Relaxed structures: P63/mmc Hf(0001) on R-3m Sb(0001)

13 cells of Hf(0001) on 7 of Sb(0001), with [2-750] along [41-50]; the film is strained by −0.2% and −0.2% in the plane and +0.1% along its normal. The learned potential PET-MAD placed the film on the substrate, for up to three pairs of terminations. DFT then relaxed up to 6 Å on each side of the interface, with the rest of the substrate held and the rest of the film rigid, and the same atoms of each slab alone.

The strained slab of P63/mmc Hf(0001) alone (Hf65), relaxed in r2SCAN+rVV10:
65
Lattice="-2.1648 11.2488 0 -8.6593 -7.4992 0 0 0 23.04" pbc="T T F"
Hf -8.608 -7.415 6.588
Hf -6.778 -4.819 6.587
Hf -4.945 -2.222 6.587
Hf -8.109 -1.935 6.588
Hf -3.114 0.373 6.587
Hf -6.277 0.661 6.587
Hf -9.441 0.95 6.587
Hf -1.281 2.969 6.587
Hf -4.446 3.257 6.587
Hf -7.609 3.546 6.587
Hf -2.614 5.853 6.587
Hf -5.777 6.141 6.588
Hf -3.946 8.738 6.588
Hf -5.112 -4.053 8.95
Hf -8.275 -3.766 8.952
Hf -3.28 -1.458 8.951
Hf -6.444 -1.169 8.951
Hf -9.608 -0.881 8.951
Hf -1.448 1.138 8.951
Hf -4.612 1.427 8.951
Hf -7.776 1.715 8.951
Hf -2.78 4.022 8.951
Hf -5.944 4.311 8.951
Hf -9.108 4.6 8.951
Hf -4.112 6.907 8.951
Hf -2.28 9.502 8.951
Hf -8.615 -7.431 11.519
Hf -6.783 -4.835 11.519
Hf -4.952 -2.239 11.519
Hf -8.116 -1.95 11.519
Hf -3.12 0.357 11.519
Hf -6.284 0.645 11.519
Hf -9.448 0.934 11.519
Hf -1.288 2.953 11.519
Hf -4.452 3.241 11.519
Hf -7.616 3.53 11.519
Hf -2.62 5.837 11.519
Hf -5.784 6.126 11.519
Hf -3.953 8.721 11.519
Hf -5.12 -4.068 14.083
Hf -8.284 -3.779 14.083
Hf -3.288 -1.472 14.083
Hf -6.452 -1.183 14.083
Hf -9.616 -0.895 14.083
Hf -1.456 1.124 14.083
Hf -4.62 1.413 14.083
Hf -7.784 1.701 14.083
Hf -2.788 4.008 14.083
Hf -5.952 4.297 14.083
Hf -9.116 4.585 14.083
Hf -4.121 6.893 14.083
Hf -2.289 9.489 14.083
Hf -8.619 -7.432 16.506
Hf -6.788 -4.836 16.506
Hf -4.956 -2.24 16.506
Hf -8.12 -1.952 16.506
Hf -3.124 0.356 16.506
Hf -6.288 0.644 16.506
Hf -9.452 0.932 16.506
Hf -1.292 2.951 16.506
Hf -4.456 3.24 16.506
Hf -7.62 3.528 16.506
Hf -2.624 5.836 16.506
Hf -5.788 6.124 16.506
Hf -3.957 8.72 16.506
